Relaxed surfaces of Y3ScO6 (R-3)

Miller indices refer to the conventional cell with roughly a = 9.4 Å, c = 10.9 Å. A slab's termination, or an adsorbate's site, needn't be the most stable one. Unless it was free, the lattice is the bulk crystal's, which may come from another functional.

A (21-31) slab with H2O added as an adsorbate (2 H, 73 O, 12 Sc and 36 Y atoms), relaxed in r2SCAN with the first 39 atoms held:
123
Lattice="13.1247 0 0 -0.6977 14.4475 0 0 0 24.225" pbc="T T F"
Sc 12.192 14.092 6.254
O 6.369 12.149 6.677
O -0.38 12.374 6.792
O 3.472 13.943 6.863
O 10.45 13.988 6.95
O 3.109 10.432 7.1
O 9.726 10.33 7.153
O 0.673 0.993 7.334
O 5.113 4.546 7.337
O 11.685 4.524 7.342
O 8.94 6.243 7.35
O 2.375 6.295 7.367
O 5.543 7.908 7.484
O 12.098 7.894 7.495
Y 0.136 6.036 7.616
Y 6.682 6.025 7.615
Y 4.479 12.206 7.586
Y 3.356 8.308 7.714
Y 9.911 8.22 7.761
Y 1.147 11.037 7.84
Y 7.655 10.974 7.75
Sc 9.742 4.442 8.017
Sc 3.202 4.47 8.02
Y 2.787 0.346 8.052
Y 9.32 0.304 8.102
Y 10.856 11.936 8.077
Y 5.99 2.629 8.237
Y 12.579 2.688 8.22
O 7.251 0.845 8.299
O 10.27 2.34 8.339
O 3.691 2.39 8.388
O 1.1 4.129 8.586
O 7.662 4.119 8.576
O 8.754 12.559 8.819
O 8.063 8.929 8.936
O 1.513 9.015 8.897
O 5.77 10.634 8.998
O 1.862 12.644 8.954
O 12.336 10.634 9.093
Sc 6.08 8.628 9.331
Sc 12.648 8.613 9.329
O -0.104 6.545 9.742
O 6.442 6.526 9.75
O 4.067 8.158 9.858
O 10.644 8.169 9.889
O 3.473 4.701 9.998
O 10.045 4.661 9.985
O 4.55 13.126 10.075
O 11.194 13.036 10.167
O 9.255 0.431 10.328
O 12.44 2.073 10.312
Y 6.868 0.144 10.424
O 2.56 0.494 10.356
O 5.789 2.201 10.369
Y 0.358 0.028 10.686
Y 10.142 2.422 10.687
Y 3.547 2.454 10.702
Y 7.833 5.047 10.674
Y 1.296 5.085 10.687
Sc 2.581 12.933 10.839
Sc 9.139 12.9 10.862
Y 4.597 6.306 11.042
Y 11.147 6.291 11.029
Y 2.307 8.902 10.994
Y 8.83 8.908 11.037
Y 5.516 11.268 11.11
O 0.066 9.151 11.338
O 3.193 10.921 11.33
Y 12.111 11.197 11.3
O 6.581 9.214 11.379
O 9.749 10.915 11.389
O 7.116 12.762 11.517
O 2.398 6.689 11.74
O 8.956 6.662 11.72
O 8.35 3.168 11.83
O 0.546 12.702 11.751
O 1.798 3.226 11.865
O 5.974 4.812 11.981
O 12.55 4.817 11.959
Sc 6.333 2.738 12.383
Sc 12.923 2.765 12.373
O 6.632 0.707 12.625
O 0.123 0.74 12.686
O 4.353 2.351 12.826
O 10.939 2.413 12.781
O 3.015 13.22 12.9
O 9.578 13.259 12.888
O 11.333 7.209 13.124
O 4.758 7.235 13.164
O 2.158 9.016 13.341
Y -0.157 8.685 13.445
O 8.74 8.989 13.381
O 11.768 10.501 13.45
O 5.208 10.739 13.501
Y 3.024 11.041 13.519
Y 6.415 8.677 13.575
Y 9.666 11.034 13.606
Sc 2.678 6.897 13.717
Sc 9.244 6.896 13.693
Y 7.44 13.872 13.667
Y 4.743 0.329 13.912
Y 11.352 0.385 13.965
Y 2.52 3.088 14.005
Y 9.085 3.132 13.966
Y 0.73 13.782 13.965
Y 5.735 5.312 14.111
Y 12.312 5.324 14.106
O 0.325 3.443 14.227
O 6.892 3.444 14.229
O 7.328 6.777 14.349
O 3.483 5.08 14.365
O 10.068 5.097 14.375
O 0.756 6.815 14.388
O 9.293 1.028 14.579
O 7.863 11.841 14.645
O 2.776 0.984 14.651
O 5.514 13.401 14.906
O 1.584 11.857 14.978
O 12.041 13.695 14.996
Sc 6.065 11.532 15.142
H 0.909 11.574 15.599
O 6.041 9.529 15.759
H 6.444 9.049 16.483

A (21-31) slab with NH3 added as an adsorbate (3 H, 1 N, 72 O, 12 Sc and 36 Y atoms), relaxed in r2SCAN with the first 39 atoms held:
124
Lattice="13.1247 0 0 -0.6977 14.4475 0 0 0 24.225" pbc="T T F"
Sc 12.192 14.092 6.254
O 6.369 12.149 6.677
O -0.38 12.374 6.792
O 3.472 13.943 6.863
O 10.45 13.988 6.95
O 3.109 10.432 7.1
O 9.726 10.33 7.153
O 0.673 0.993 7.334
O 5.113 4.546 7.337
O 11.685 4.524 7.342
O 8.94 6.243 7.35
O 2.375 6.295 7.367
O 5.543 7.908 7.484
O 12.098 7.894 7.495
Y 0.136 6.036 7.616
Y 6.682 6.025 7.615
Y 4.479 12.206 7.586
Y 3.356 8.308 7.714
Y 9.911 8.22 7.761
Y 1.147 11.037 7.84
Y 7.655 10.974 7.75
Sc 9.742 4.442 8.017
Sc 3.202 4.47 8.02
Y 2.787 0.346 8.052
Y 9.32 0.304 8.102
Y 10.856 11.936 8.077
Y 5.99 2.629 8.237
Y 12.579 2.688 8.22
O 7.251 0.845 8.299
O 10.27 2.34 8.339
O 3.691 2.39 8.388
O 1.1 4.129 8.586
O 7.662 4.119 8.576
O 8.754 12.559 8.819
O 8.063 8.929 8.936
O 1.513 9.015 8.897
O 5.77 10.634 8.998
O 1.862 12.644 8.954
O 12.336 10.634 9.093
Sc 6.078 8.626 9.313
Sc 12.659 8.617 9.333
O -0.111 6.544 9.743
O 6.436 6.525 9.741
O 4.068 8.17 9.86
O 10.653 8.171 9.887
O 3.466 4.696 9.994
O 10.046 4.668 9.983
O 4.535 13.119 10.112
O 11.178 13.039 10.165
O 9.25 0.432 10.329
O 12.434 2.085 10.309
Y 6.862 0.141 10.426
O 2.562 0.49 10.366
O 5.784 2.204 10.364
Y 0.351 0.032 10.657
Y 10.137 2.425 10.684
Y 3.538 2.453 10.696
Y 1.288 5.085 10.685
Y 7.835 5.056 10.669
Sc 2.556 12.886 10.882
Sc 9.128 12.898 10.859
Y 4.585 6.3 11.023
Y 11.148 6.293 11.034
Y 2.319 8.93 11.021
Y 8.865 8.92 11.011
Y 5.486 11.27 11.118
O 6.596 9.188 11.324
Y 12.089 11.199 11.314
O 0.072 9.168 11.355
O 3.214 10.915 11.413
O 9.733 10.926 11.384
O 7.104 12.757 11.523
O 2.392 6.687 11.727
O 8.951 6.671 11.72
O 0.524 12.718 11.708
O 8.349 3.179 11.824
O 1.791 3.229 11.865
O 5.978 4.827 11.974
O 12.543 4.819 11.961
Sc 6.335 2.751 12.37
Sc 12.917 2.764 12.372
O 6.643 0.724 12.607
O 0.105 0.735 12.664
O 4.348 2.371 12.813
O 10.933 2.415 12.778
O 9.549 13.245 12.902
O 2.977 13.176 12.98
O 4.757 7.24 13.133
O 11.326 7.223 13.132
O 8.715 8.996 13.347
Y 6.432 8.674 13.393
O 2.177 8.973 13.364
Y -0.154 8.712 13.469
O 11.699 10.483 13.458
O 5.309 10.638 13.507
Y 9.605 11.044 13.629
Sc 2.661 6.891 13.702
Sc 9.239 6.904 13.693
Y 3.017 10.983 13.729
Y 7.439 13.864 13.666
Y 4.713 0.361 13.862
Y 0.721 13.778 13.914
Y 11.344 0.377 13.956
Y 2.512 3.103 14.004
Y 9.079 3.13 13.962
Y 5.738 5.328 14.104
Y 12.301 5.328 14.105
O 0.318 3.446 14.225
O 6.891 3.46 14.219
O 3.492 5.088 14.369
O 10.051 5.105 14.366
O 0.745 6.809 14.381
O 7.309 6.825 14.353
O 2.761 0.995 14.633
O 9.287 1.025 14.572
O 1.175 11.653 14.706
O 7.794 11.787 14.736
O 5.509 13.496 14.845
O 12.028 13.666 14.96
H 0.308 11.507 15.096
Sc 5.884 11.659 15.158
N 4.081 10.821 16.037
H 3.95 9.846 16.297
H 3.533 11.33 16.725

A (21-31) slab (72 O, 12 Sc and 36 Y atoms), relaxed in r2SCAN with the first 39 atoms held:
120
Lattice="13.1247 0 0 -0.6977 14.4475 0 0 0 24.225" pbc="T T F"
Sc 12.192 14.092 6.254
O 6.369 12.149 6.677
O -0.38 12.374 6.792
O 3.472 13.943 6.863
O 10.45 13.988 6.95
O 3.109 10.432 7.1
O 9.726 10.33 7.153
O 0.673 0.993 7.334
O 5.113 4.546 7.337
O 11.685 4.524 7.342
O 8.94 6.243 7.35
O 2.375 6.295 7.367
O 5.543 7.908 7.484
O 12.098 7.894 7.495
Y 0.136 6.036 7.616
Y 6.682 6.025 7.615
Y 4.479 12.206 7.586
Y 3.356 8.308 7.714
Y 9.911 8.22 7.761
Y 1.147 11.037 7.84
Y 7.655 10.974 7.75
Sc 9.742 4.442 8.017
Sc 3.202 4.47 8.02
Y 2.787 0.346 8.052
Y 9.32 0.304 8.102
Y 10.856 11.936 8.077
Y 5.99 2.629 8.237
Y 12.579 2.688 8.22
O 7.251 0.845 8.299
O 10.27 2.34 8.339
O 3.691 2.39 8.388
O 1.1 4.129 8.586
O 7.662 4.119 8.576
O 8.754 12.559 8.819
O 8.063 8.929 8.936
O 1.513 9.015 8.897
O 5.77 10.634 8.998
O 1.862 12.644 8.954
O 12.336 10.634 9.093
Sc 6.074 8.609 9.329
Sc 12.658 8.614 9.337
O -0.116 6.54 9.745
O 6.446 6.538 9.753
O 4.075 8.151 9.853
O 10.64 8.181 9.897
O 3.465 4.687 9.997
O 10.044 4.675 9.987
O 4.573 13.122 9.957
O 11.198 13.043 10.193
O 9.248 0.432 10.332
O 12.441 2.077 10.32
Y 6.861 0.161 10.419
O 2.575 0.483 10.366
O 5.787 2.204 10.37
Y 0.383 0.028 10.746
Y 3.54 2.445 10.704
Y 10.145 2.427 10.688
Y 1.281 5.071 10.691
Y 7.838 5.053 10.677
Sc 2.586 12.902 10.86
Sc 9.143 12.903 10.862
Y 4.58 6.288 11.032
Y 11.147 6.305 11.045
Y 2.321 8.915 11.019
Y 8.842 8.933 11.034
Y 5.479 11.331 10.978
Y 12.125 11.199 11.304
O 0.074 9.156 11.352
O 6.546 9.282 11.4
O 3.287 10.876 11.355
O 9.739 10.928 11.391
O 7.092 12.763 11.529
O 2.395 6.673 11.726
O 8.941 6.685 11.735
O 8.345 3.177 11.826
O 0.593 12.684 11.771
O 1.787 3.209 11.87
O 5.976 4.819 11.978
O 12.54 4.821 11.969
Sc 6.328 2.744 12.386
Sc 12.912 2.751 12.393
O 6.649 0.725 12.629
O 0.09 0.726 12.724
O 4.349 2.345 12.827
O 10.922 2.432 12.786
O 3.309 13.16 12.766
O 9.532 13.248 12.903
O 4.76 7.232 13.136
O 11.323 7.24 13.145
O 2.168 8.97 13.337
O 8.716 9.021 13.383
O 11.736 10.515 13.424
Y -0.132 8.728 13.485
Y 6.407 8.673 13.499
Y 9.667 11.057 13.621
Y 7.432 13.872 13.645
Sc 2.658 6.89 13.703
Sc 9.243 6.918 13.704
Y 3.072 11.013 13.67
Y 4.713 0.321 13.884
Y 11.329 0.386 13.971
Y 2.505 3.051 14.01
Y 9.075 3.14 13.962
Y 5.724 5.324 14.106
Y 12.304 5.333 14.108
Y 0.681 13.599 14.138
O 0.318 3.451 14.238
O 6.888 3.467 14.228
O 3.486 5.065 14.357
O 10.045 5.118 14.373
O 0.747 6.812 14.386
O 7.3 6.837 14.379
O 5.189 10.374 14.376
O 2.75 0.928 14.617
O 9.259 1.031 14.568
O 7.839 11.82 14.774
O 1.705 11.876 14.871
O 5.546 13.436 14.931
O 11.914 13.653 15.044
Sc 6.095 11.716 15.465

A (21-31) slab with F added as an adsorbate (1 F, 72 O, 12 Sc and 36 Y atoms, net moment 1 μB), relaxed in r2SCAN with the first 77 atoms held:
121
Lattice="13.1247 0 0 -0.6977 14.4475 0 0 0 24.225" pbc="T T F"
Sc 12.193 14.094 6.255
O 6.37 12.153 6.683
O -0.377 12.377 6.794
O 3.476 13.947 6.865
O 10.452 13.989 6.952
O 3.112 10.432 7.103
O 9.727 10.331 7.156
O 0.674 0.996 7.331
O 5.114 4.547 7.339
O 11.685 4.525 7.343
O 8.941 6.244 7.352
O 2.376 6.296 7.368
O 5.544 7.91 7.486
O 12.099 7.895 7.496
Y 0.138 6.037 7.616
Y 6.683 6.026 7.617
Y 4.48 12.208 7.592
Y 3.358 8.309 7.715
Y 9.911 8.221 7.762
Y 1.149 11.036 7.841
Y 7.656 10.975 7.754
Sc 9.742 4.443 8.019
Sc 3.204 4.471 8.021
Y 2.789 0.349 8.052
Y 9.321 0.305 8.104
Y 10.858 11.937 8.079
Y 5.991 2.629 8.238
Y 12.58 2.689 8.22
O 7.253 0.846 8.301
O 10.271 2.341 8.34
O 3.692 2.391 8.389
O 1.101 4.13 8.586
O 7.663 4.12 8.578
O 8.758 12.56 8.821
O 8.065 8.93 8.938
O 1.514 9.015 8.897
O 5.77 10.634 9.001
O 1.871 12.643 8.952
O 12.338 10.635 9.094
Sc 6.075 8.61 9.331
Sc 12.659 8.615 9.337
O -0.114 6.541 9.746
O 6.448 6.54 9.755
O 4.076 8.151 9.854
O 10.642 8.183 9.898
O 3.467 4.688 9.998
O 10.046 4.676 9.988
O 4.574 13.125 9.961
O 11.198 13.044 10.194
O 9.249 0.433 10.333
O 12.442 2.078 10.32
Y 6.863 0.163 10.421
O 2.575 0.483 10.365
O 5.788 2.204 10.371
Y 0.382 0.03 10.744
Y 3.541 2.445 10.705
Y 10.147 2.429 10.689
Y 1.283 5.072 10.692
Y 7.84 5.054 10.678
Sc 2.583 12.904 10.862
Sc 9.146 12.904 10.862
Y 4.582 6.289 11.033
Y 11.149 6.307 11.047
Y 2.323 8.916 11.02
Y 8.842 8.932 11.036
Y 5.482 11.331 10.981
Y 12.126 11.198 11.304
O 0.076 9.157 11.354
O 6.547 9.284 11.405
O 3.29 10.878 11.36
O 9.74 10.928 11.391
O 7.093 12.764 11.531
O 2.398 6.673 11.727
O 8.944 6.685 11.737
O 8.348 3.178 11.827
O 0.593 12.684 11.763
O 1.789 3.21 11.871
O 5.967 4.815 11.977
O 12.545 4.82 11.971
Sc 6.321 2.743 12.391
Sc 12.915 2.771 12.392
O 6.607 0.709 12.63
O 0.117 0.741 12.724
O 4.345 2.344 12.833
O 10.932 2.415 12.787
O 3.083 13.201 12.883
O 9.578 13.27 12.889
O 11.338 7.224 13.132
O 4.746 7.259 13.164
O 2.153 9.027 13.361
O 8.749 9.01 13.381
O 11.786 10.53 13.446
Y -0.16 8.694 13.464
Y 3.113 11.005 13.54
Y 6.425 8.719 13.567
O 5.245 10.747 13.588
Y 9.671 11.048 13.615
Sc 2.68 6.888 13.713
Sc 9.236 6.916 13.704
Y 7.423 13.865 13.654
Y 4.746 0.323 13.955
Y 11.318 0.403 13.974
Y 2.518 3.093 14.008
Y 9.072 3.148 13.967
Y 5.738 5.336 14.107
Y 12.307 5.334 14.119
Y 0.703 13.795 14.058
O 0.321 3.453 14.236
O 6.884 3.458 14.227
O 7.325 6.789 14.316
O 3.481 5.086 14.353
O 10.066 5.107 14.371
O 0.758 6.819 14.386
O 9.271 1.04 14.566
O 2.765 0.996 14.656
O 7.885 11.857 14.666
O 5.546 13.412 14.925
O 2.008 12.207 15.014
O 12.002 13.717 15.035
Sc 6.104 11.547 15.21
F 6.203 9.559 15.737

A (21-31) slab with F added as an adsorbate (1 F, 72 O, 12 Sc and 36 Y atoms, net moment 1 μB), relaxed in r2SCAN with the first 77 atoms held:
121
Lattice="13.1247 0 0 -0.6977 14.4475 0 0 0 24.225" pbc="T T F"
Sc 12.193 14.094 6.255
O 6.37 12.153 6.683
O -0.377 12.377 6.794
O 3.476 13.947 6.865
O 10.452 13.989 6.952
O 3.112 10.432 7.103
O 9.727 10.331 7.156
O 0.674 0.996 7.331
O 5.114 4.547 7.339
O 11.685 4.525 7.343
O 8.941 6.244 7.352
O 2.376 6.296 7.368
O 5.544 7.91 7.486
O 12.099 7.895 7.496
Y 0.138 6.037 7.616
Y 6.683 6.026 7.617
Y 4.48 12.208 7.592
Y 3.358 8.309 7.715
Y 9.911 8.221 7.762
Y 1.149 11.036 7.841
Y 7.656 10.975 7.754
Sc 9.742 4.443 8.019
Sc 3.204 4.471 8.021
Y 2.789 0.349 8.052
Y 9.321 0.305 8.104
Y 10.858 11.937 8.079
Y 5.991 2.629 8.238
Y 12.58 2.689 8.22
O 7.253 0.846 8.301
O 10.271 2.341 8.34
O 3.692 2.391 8.389
O 1.101 4.13 8.586
O 7.663 4.12 8.578
O 8.758 12.56 8.821
O 8.065 8.93 8.938
O 1.514 9.015 8.897
O 5.77 10.634 9.001
O 1.871 12.643 8.952
O 12.338 10.635 9.094
Sc 6.075 8.61 9.331
Sc 12.659 8.615 9.337
O -0.114 6.541 9.746
O 6.448 6.54 9.755
O 4.076 8.151 9.854
O 10.642 8.183 9.898
O 3.467 4.688 9.998
O 10.046 4.676 9.988
O 4.574 13.125 9.961
O 11.198 13.044 10.194
O 9.249 0.433 10.333
O 12.442 2.078 10.32
Y 6.863 0.163 10.421
O 2.575 0.483 10.365
O 5.788 2.204 10.371
Y 0.382 0.03 10.744
Y 3.541 2.445 10.705
Y 10.147 2.429 10.689
Y 1.283 5.072 10.692
Y 7.84 5.054 10.678
Sc 2.583 12.904 10.862
Sc 9.146 12.904 10.862
Y 4.582 6.289 11.033
Y 11.149 6.307 11.047
Y 2.323 8.916 11.02
Y 8.842 8.932 11.036
Y 5.482 11.331 10.981
Y 12.126 11.198 11.304
O 0.076 9.157 11.354
O 6.547 9.284 11.405
O 3.29 10.878 11.36
O 9.74 10.928 11.391
O 7.093 12.764 11.531
O 2.398 6.673 11.727
O 8.944 6.685 11.737
O 8.348 3.178 11.827
O 0.593 12.684 11.763
O 1.789 3.21 11.871
O 5.982 4.821 11.975
O 12.533 4.802 11.97
Sc 6.326 2.752 12.375
Sc 12.933 2.765 12.407
O 6.65 0.726 12.609
O 0.082 0.691 12.765
O 4.355 2.37 12.821
O 10.927 2.391 12.79
O 3.125 13.228 12.845
O 9.584 13.269 12.904
O 4.76 7.222 13.134
O 11.338 7.242 13.143
O 2.176 8.969 13.324
O 8.719 8.995 13.366
O 11.729 10.541 13.431
Y 6.398 8.685 13.508
Y -0.127 8.753 13.499
Y 9.619 11.015 13.617
Sc 2.666 6.893 13.706
Sc 9.236 6.916 13.706
Y 3.085 10.978 13.678
Y 7.402 13.812 13.663
Y 4.792 0.343 13.913
Y 11.245 0.452 13.921
Y 2.53 3.064 14.021
Y 9.05 3.157 13.968
Y 0.936 13.6 13.965
Y 5.726 5.329 14.113
Y 12.31 5.352 14.115
O 0.324 3.452 14.233
O 6.883 3.457 14.226
O 5.187 10.396 14.226
O 3.483 5.067 14.351
O 10.056 5.103 14.35
O 0.752 6.826 14.378
O 7.309 6.813 14.359
O 2.813 0.944 14.622
O 9.263 1.034 14.553
O 7.868 11.826 14.694
O 1.57 11.791 14.784
O 5.548 13.445 14.888
O 12.123 13.908 15.086
Sc 6.102 11.656 15.525
F 6.018 11.039 17.309

A (21-31) slab (72 O, 12 Sc and 36 Y atoms), relaxed in HSE06+D4 with the first 77 atoms held:
120
Lattice="13.1247 0 0 -0.6977 14.4475 0 0 0 24.225" pbc="T T F"
Sc 12.193 14.094 6.255
O 6.37 12.153 6.683
O -0.377 12.377 6.794
O 3.476 13.947 6.865
O 10.452 13.989 6.952
O 3.112 10.432 7.103
O 9.727 10.331 7.156
O 0.674 0.996 7.331
O 5.114 4.547 7.339
O 11.685 4.525 7.343
O 8.941 6.244 7.352
O 2.376 6.296 7.368
O 5.544 7.91 7.486
O 12.099 7.895 7.496
Y 0.138 6.037 7.616
Y 6.683 6.026 7.617
Y 4.48 12.208 7.592
Y 3.358 8.309 7.715
Y 9.911 8.221 7.762
Y 1.149 11.036 7.841
Y 7.656 10.975 7.754
Sc 9.742 4.443 8.019
Sc 3.204 4.471 8.021
Y 2.789 0.349 8.052
Y 9.321 0.305 8.104
Y 10.858 11.937 8.079
Y 5.991 2.629 8.238
Y 12.58 2.689 8.22
O 7.253 0.846 8.301
O 10.271 2.341 8.34
O 3.692 2.391 8.389
O 1.101 4.13 8.586
O 7.663 4.12 8.578
O 8.758 12.56 8.821
O 8.065 8.93 8.938
O 1.514 9.015 8.897
O 5.77 10.634 9.001
O 1.871 12.643 8.952
O 12.338 10.635 9.094
Sc 6.075 8.61 9.331
Sc 12.659 8.615 9.337
O -0.114 6.541 9.746
O 6.448 6.54 9.755
O 4.076 8.151 9.854
O 10.642 8.183 9.898
O 3.467 4.688 9.998
O 10.046 4.676 9.988
O 4.574 13.125 9.961
O 11.198 13.044 10.194
O 9.249 0.433 10.333
O 12.442 2.078 10.32
Y 6.863 0.163 10.421
O 2.575 0.483 10.365
O 5.788 2.204 10.371
Y 0.382 0.03 10.744
Y 3.541 2.445 10.705
Y 10.147 2.429 10.689
Y 1.283 5.072 10.692
Y 7.84 5.054 10.678
Sc 2.583 12.904 10.862
Sc 9.146 12.904 10.862
Y 4.582 6.289 11.033
Y 11.149 6.307 11.047
Y 2.323 8.916 11.02
Y 8.842 8.932 11.036
Y 5.482 11.331 10.981
Y 12.126 11.198 11.304
O 0.076 9.157 11.354
O 6.547 9.284 11.405
O 3.29 10.878 11.36
O 9.74 10.928 11.391
O 7.093 12.764 11.531
O 2.398 6.673 11.727
O 8.944 6.685 11.737
O 8.348 3.178 11.827
O 0.593 12.684 11.763
O 1.789 3.21 11.871
O 12.543 4.822 11.95
O 5.98 4.82 11.959
Sc 6.335 2.75 12.369
Sc 12.918 2.756 12.377
O 6.654 0.734 12.61
O 0.089 0.736 12.703
O 4.359 2.35 12.808
O 10.932 2.436 12.768
O 3.306 13.161 12.754
O 9.533 13.247 12.888
O 4.766 7.227 13.123
O 11.328 7.236 13.132
O 2.167 8.969 13.319
O 8.714 9.017 13.369
O 11.719 10.496 13.4
Y -0.133 8.727 13.464
Y 6.408 8.663 13.48
Y 3.059 11.016 13.647
Y 9.661 11.055 13.597
Y 7.439 13.883 13.613
Sc 2.663 6.891 13.687
Sc 9.249 6.917 13.691
Y 4.718 0.325 13.841
Y 11.332 0.385 13.934
Y 9.084 3.143 13.936
Y 2.514 3.056 13.983
Y 5.732 5.326 14.076
Y 12.312 5.338 14.076
Y 0.687 13.613 14.111
O 0.334 3.47 14.207
O 6.903 3.484 14.197
O 3.497 5.066 14.32
O 10.058 5.116 14.335
O 0.748 6.816 14.349
O 7.302 6.835 14.346
O 5.184 10.367 14.336
O 9.27 1.037 14.521
O 2.764 0.934 14.573
O 7.834 11.824 14.727
O 1.687 11.878 14.823
O 5.549 13.441 14.879
O 11.923 13.674 15.001
Sc 6.092 11.722 15.393

A (21-31) slab with F added as an adsorbate (1 F, 72 O, 12 Sc and 36 Y atoms, net moment 1 μB), relaxed in HSE06+D4 with the first 77 atoms held:
121
Lattice="13.1247 0 0 -0.6977 14.4475 0 0 0 24.225" pbc="T T F"
Sc 12.193 14.094 6.255
O 6.37 12.153 6.683
O -0.377 12.377 6.794
O 3.476 13.947 6.865
O 10.452 13.989 6.952
O 3.112 10.432 7.103
O 9.727 10.331 7.156
O 0.674 0.996 7.331
O 5.114 4.547 7.339
O 11.685 4.525 7.343
O 8.941 6.244 7.352
O 2.376 6.296 7.368
O 5.544 7.91 7.486
O 12.099 7.895 7.496
Y 0.138 6.037 7.616
Y 6.683 6.026 7.617
Y 4.48 12.208 7.592
Y 3.358 8.309 7.715
Y 9.911 8.221 7.762
Y 1.149 11.036 7.841
Y 7.656 10.975 7.754
Sc 9.742 4.443 8.019
Sc 3.204 4.471 8.021
Y 2.789 0.349 8.052
Y 9.321 0.305 8.104
Y 10.858 11.937 8.079
Y 5.991 2.629 8.238
Y 12.58 2.689 8.22
O 7.253 0.846 8.301
O 10.271 2.341 8.34
O 3.692 2.391 8.389
O 1.101 4.13 8.586
O 7.663 4.12 8.578
O 8.758 12.56 8.821
O 8.065 8.93 8.938
O 1.514 9.015 8.897
O 5.77 10.634 9.001
O 1.871 12.643 8.952
O 12.338 10.635 9.094
Sc 6.075 8.61 9.331
Sc 12.659 8.615 9.337
O -0.114 6.541 9.746
O 6.448 6.54 9.755
O 4.076 8.151 9.854
O 10.642 8.183 9.898
O 3.467 4.688 9.998
O 10.046 4.676 9.988
O 4.574 13.125 9.961
O 11.198 13.044 10.194
O 9.249 0.433 10.333
O 12.442 2.078 10.32
Y 6.863 0.163 10.421
O 2.575 0.483 10.365
O 5.788 2.204 10.371
Y 0.382 0.03 10.744
Y 3.541 2.445 10.705
Y 10.147 2.429 10.689
Y 1.283 5.072 10.692
Y 7.84 5.054 10.678
Sc 2.583 12.904 10.862
Sc 9.146 12.904 10.862
Y 4.582 6.289 11.033
Y 11.149 6.307 11.047
Y 2.323 8.916 11.02
Y 8.842 8.932 11.036
Y 5.482 11.331 10.981
Y 12.126 11.198 11.304
O 0.076 9.157 11.354
O 6.547 9.284 11.405
O 3.29 10.878 11.36
O 9.74 10.928 11.391
O 7.093 12.764 11.531
O 2.398 6.673 11.727
O 8.944 6.685 11.737
O 8.348 3.178 11.827
O 0.593 12.684 11.763
O 1.789 3.21 11.871
O 12.547 4.818 11.95
O 5.97 4.816 11.956
Sc 6.324 2.747 12.37
Sc 12.916 2.776 12.373
O 6.608 0.717 12.606
O 0.117 0.75 12.701
O 4.351 2.349 12.809
O 10.939 2.419 12.766
O 3.077 13.193 12.868
O 9.576 13.268 12.868
O 11.339 7.22 13.114
O 4.747 7.255 13.143
O 2.153 9.032 13.341
Y -0.165 8.687 13.44
O 8.746 9.008 13.36
O 11.775 10.515 13.423
Y 6.419 8.709 13.537
Y 3.11 11.003 13.513
O 5.229 10.737 13.551
Y 9.665 11.044 13.59
Y 7.425 13.874 13.622
Sc 2.68 6.885 13.692
Sc 9.234 6.914 13.684
Y 4.743 0.321 13.901
Y 11.315 0.401 13.933
Y 9.074 3.15 13.941
Y 2.524 3.098 13.979
Y 0.695 13.815 14.026
Y 5.744 5.337 14.074
Y 12.311 5.335 14.086
O 0.333 3.469 14.206
O 6.892 3.472 14.197
O 3.488 5.087 14.314
O 10.071 5.107 14.331
O 0.756 6.819 14.345
O 7.321 6.79 14.278
O 9.275 1.045 14.518
O 2.772 0.999 14.604
O 7.88 11.863 14.615
O 5.541 13.409 14.867
O 1.987 12.188 15.006
O 12.007 13.746 14.993
Sc 6.103 11.553 15.143
F 6.189 9.582 15.705
